Relaxed point defects in AlGaSb2 (R3m)

Each is one defect in a periodic cell, named by the atoms that it adds and removes. Nearby atoms may have rearranged, and its site needn't be the most stable one. Unless it was free, the lattice is the bulk crystal's, which may come from another functional.

One interstitial H atom (Al12Ga12HSb24, charge +1), loosely relaxed in r2SCAN:
49
Lattice="-8.7079 2.5138 -7.1057 -2.177 -8.7982 -7.1057 -10.8849 1.2569 7.1057" pbc="T T T"
Ga -10.99 -3.72 -10.694
Sb -13.099 -5.034 -9.775
Sb -9.041 -5.231 -9.652
Al -17.406 -5.046 -7.1
Al -13.063 -5.019 -7.1
Al -4.355 -5.013 -7.087
Al -10.89 -1.256 -7.097
Al -6.524 -1.265 -7.088
Al -8.724 2.505 -7.091
Al -8.73 -5.046 -6.989
Sb -17.4 -2.506 -6.276
Sb -15.229 -6.287 -6.222
Sb -10.917 -6.307 -6.182
Sb -6.518 -6.29 -6.212
Sb -13.056 -2.513 -6.208
Sb -8.709 -2.507 -6.217
Sb -10.891 1.254 -6.207
Ga -17.016 -2.286 -3.701
Ga -15.243 -6.303 -3.579
Ga -6.547 -6.266 -3.556
Ga -13.006 -2.504 -3.556
Ga -8.704 -2.547 -3.563
Ga -4.344 -2.508 -3.563
Ga -6.554 1.124 -3.585
Ga -15.213 1.296 -3.552
Ga -10.893 1.252 -3.558
Ga -10.917 -6.304 -3.535
H -18.424 -3.187 -3.099
Sb -8.712 -7.512 -2.668
Sb -15.146 -3.804 -2.655
Sb -10.86 -3.793 -2.668
Sb -6.508 -3.758 -2.685
Sb -2.172 -3.756 -2.665
Sb -13.059 0.006 -2.674
Sb -8.741 -0.043 -2.671
Sb -4.341 -0.001 -2.663
Sb -17.411 0.089 -2.657
Al -10.894 -3.755 0.004
Al -6.501 -3.751 -0.019
Al -13.061 0.003 -0.007
Al -8.705 -0.01 0.003
Al -4.357 -0.004 0.011
Sb -13.06 -5.029 0.879
Sb -10.887 -1.25 0.882
Sb -6.529 -1.251 0.9
Sb -15.228 -1.247 0.893
Sb -17.419 2.516 0.882
Ga -10.91 -1.247 3.523
Sb -10.902 1.247 4.45

One interstitial H atom (Al12Ga12HSb24, charge -1), loosely relaxed in r2SCAN:
49
Lattice="-8.7079 2.5138 -7.1057 -2.177 -8.7982 -7.1057 -10.8849 1.2569 7.1057" pbc="T T T"
Ga -10.886 -3.757 -10.743
Sb -13.04 -5.005 -9.758
Sb -8.714 -5.033 -9.807
H -6.202 -3.585 -7.67
Al -4.806 -4.667 -7.209
Al -6.443 -1.864 -7.22
Al -17.51 -5.122 -7.061
Al -8.781 -5.069 -7.101
Al -13.068 -4.986 -7.084
Al -15.287 -1.285 -7.082
Al -21.677 -4.979 -7.013
Al -10.855 -1.232 -7.045
Sb -17.498 -2.563 -6.277
Sb -10.94 -6.317 -6.197
Sb -15.233 -6.219 -6.178
Sb -13.062 -2.474 -6.196
Sb -10.831 1.291 -6.189
Sb -6.621 -6.292 -6.136
Sb -8.762 -2.588 -6.136
Ga -17.432 -2.525 -3.642
Ga -6.521 1.247 -3.642
Ga -15.216 -6.269 -3.511
Ga -10.895 -6.288 -3.538
Ga -6.539 -6.286 -3.493
Ga -13.048 -2.498 -3.542
Ga -8.71 -2.523 -3.492
Ga -15.219 1.262 -3.541
Ga -10.869 1.269 -3.53
Ga -4.283 -2.474 -3.397
Sb -15.246 -3.724 -2.717
Sb -17.382 -0.029 -2.72
Sb -8.68 0.007 -2.654
Sb -8.716 -7.549 -2.633
Sb -10.895 -3.771 -2.633
Sb -6.502 -3.757 -2.641
Sb -2.12 -3.793 -2.606
Sb -13.037 0.015 -2.634
Sb -4.349 0.06 -2.606
Al -11.01 -3.802 0.044
Al -8.678 -0.027 0.02
Al -12.944 0.072 0.046
Al -4.322 0.016 0.061
Sb -13.296 -4.916 0.819
Sb -17.436 2.245 0.817
Sb -10.83 -1.282 0.925
Sb -6.501 -1.277 0.911
Sb -15.037 -1.142 1.086
Ga -10.861 -1.239 3.592
Sb -10.873 1.267 4.497

One interstitial H atom (Al12Ga12HSb24, atomic moments summing to 0.5 μB), loosely relaxed in r2SCAN:
49
Lattice="-8.7079 2.5138 -7.1057 -2.177 -8.7982 -7.1057 -10.8849 1.2569 7.1057" pbc="T T T"
Ga -11.019 -3.751 -10.676
Sb -13.149 -5.024 -9.781
Sb -9.176 -5.298 -9.598
Al -17.4 -5.017 -7.1
Al -13.057 -5.021 -7.105
Al -10.867 -1.257 -7.101
Al -8.72 2.504 -7.077
Al -8.754 -5.058 -7.002
Sb -17.353 -2.483 -6.278
Sb -15.228 -6.278 -6.214
Sb -6.513 -6.269 -6.229
Sb -13.039 -2.508 -6.216
Sb -8.683 -2.513 -6.227
Sb -10.889 1.254 -6.197
Sb -10.925 -6.311 -6.148
Ga -17.141 -2.365 -3.659
Ga -15.245 -6.267 -3.561
Ga -6.577 -6.249 -3.565
Ga -8.698 -2.57 -3.563
Ga -12.985 -2.507 -3.562
Ga -4.304 -2.487 -3.58
Ga -6.584 1.128 -3.569
Ga -15.201 1.312 -3.562
Ga -10.967 -6.332 -3.507
Ga -10.893 1.253 -3.543
H -18.454 -3.136 -3.134
Sb -8.732 -7.506 -2.668
Sb -15.133 -3.759 -2.679
Sb -10.861 -3.81 -2.664
Sb -2.155 -3.775 -2.67
Sb -6.464 -3.733 -2.703
Sb -8.752 -0.078 -2.672
Sb -13.055 0.005 -2.676
Sb -4.347 0.021 -2.673
Sb -17.357 0.074 -2.678
Al -15.217 -3.754 -0.009
Al -10.864 -3.769 0.009
Al -6.481 -3.743 -0.039
Al -17.39 0.007 -0.008
Al -13.04 0.011 -0.008
Al -8.699 -0.003 0.002
Al -4.344 0.012 0.002
Sb -13.049 -5.025 0.893
Sb -10.873 -1.256 0.89
Sb -15.209 -1.242 0.879
Sb -6.513 -1.242 0.89
Sb -17.405 2.521 0.893
Ga -10.873 -1.276 3.542
Sb -10.942 1.22 4.468
